Relaxed surfaces of In3S2Se2 (R-3m)

Miller indices refer to the conventional cell with roughly a = 3.9 Å, c = 38.0 Å. A slab's termination, or an adsorbate's site, needn't be the most stable one. Unless it was free, the lattice is the bulk crystal's, which may come from another functional.

A (0001) slab (In3S2Se2), relaxed in r2SCAN:
7
Lattice="3.9375 0 0 -1.9687 3.4099 0 0 0 23.7496" pbc="T T F"
Se 0 0 7.167
In 0 2.273 8.496
S 1.969 1.137 10.345
In 0 0 11.875
S 0 2.273 13.405
In 1.969 1.137 15.253
Se 0 0 16.582
